Relaxed structures: In0.5625Ga0.4375As/In0.125Al0.875As0.625Sb0.375 on InP(001)

Each layer is strained to the substrate's lattice, and an alloy is one quasirandom cell.

A superlattice of the two layers (Al22As41Ga11In15Sb7), relaxed in r2SCAN:
96
Lattice="8.3226 0 0 0 8.3226 0 0 0 35.4449" pbc="T T T"
In 8.308 4.17 0.636
Ga 4.172 4.103 0.714
In 8.304 8.312 0.688
In 4.173 0.066 0.762
As 2.153 4.217 2.128
As 6.168 4.139 2.191
As 2.057 8.243 2.293
As 6.258 0.019 2.357
Ga 2.095 6.175 3.63
Ga 6.225 6.185 3.63
In 2.069 2.127 3.72
Ga 6.241 2.137 3.683
As 4.163 6.148 5.028
As 8.317 6.134 5.009
As 4.273 2.174 5.158
As 8.2 2.18 5.173
Ga 4.198 4.203 6.555
Ga 8.282 4.208 6.563
In 4.198 8.282 6.576
In 8.276 8.271 6.591
As 2.083 4.172 7.887
As 6.237 4.271 8.01
As 2.091 0.006 8.102
As 6.221 8.215 8.223
In 6.223 2.143 9.599
In 2.106 2.155 9.591
In 2.103 6.182 9.588
Ga 6.225 6.18 9.592
As 8.216 6.21 11.023
As 0.004 2.094 11.145
As 4.273 6.124 11.111
As 4.165 2.202 11.237
In 4.203 8.283 12.638
In 8.273 8.273 12.648
Ga 4.21 4.207 12.68
In 8.284 4.195 12.685
As 2.182 4.28 14.096
As 6.148 4.166 14.235
As 2.082 8.195 14.169
As 6.231 8.318 14.307
In 2.11 2.097 15.566
Ga 6.208 2.099 15.648
Ga 2.102 6.214 15.621
Ga 6.221 6.221 15.657
As 8.249 2.103 17.045
As 0.012 6.209 17.017
As 4.23 2.088 17.128
As 4.149 6.226 17.063
Al 8.317 0.002 18.363
Al 8.317 4.148 18.435
Al 4.165 8.305 18.432
Al 4.164 4.171 18.481
As 2.056 0.009 19.773
As 6.26 4.155 19.835
As 6.264 8.313 19.756
As 2.059 4.14 19.856
Al 6.323 6.264 21.143
Al 2.073 2.038 21.239
Al 6.251 2.041 21.179
Al 1.985 6.27 21.179
As 4.198 1.976 22.584
As 8.29 1.984 22.586
As 8.289 6.343 22.604
Sb 4.18 6.32 22.666
Al 8.226 0.013 24.085
In 8.255 4.159 24.09
Al 4.275 0.129 24.212
In 4.254 4.029 24.225
As 6.293 0.047 25.666
Sb 2.047 0.056 25.661
As 6.303 4.13 25.847
Sb 2.044 4.125 25.862
Al 6.26 6.282 27.091
Al 6.357 2.052 27.207
Al 2.083 6.308 27.284
Al 1.941 2.028 27.411
As 8.258 2.049 28.821
Sb 4.199 2.057 28.78
Sb 4.222 6.27 28.796
Sb 8.277 6.275 28.813
Al 8.298 4.049 30.279
Al 4.185 0.015 30.426
Al 8.292 0.114 30.355
Al 4.181 4.151 30.377
As 2.064 0.044 31.748
As 2.046 4.124 31.696
As 6.274 4.118 31.735
As 6.255 0.049 31.795
Al 1.98 6.231 33.051
Al 6.342 6.229 33.057
Al 2.093 2.102 33.179
Al 6.227 2.103 33.211
As 0.006 2.07 34.52
Sb 4.169 6.168 34.549
As 8.317 6.253 34.487
As 4.153 2.167 34.614
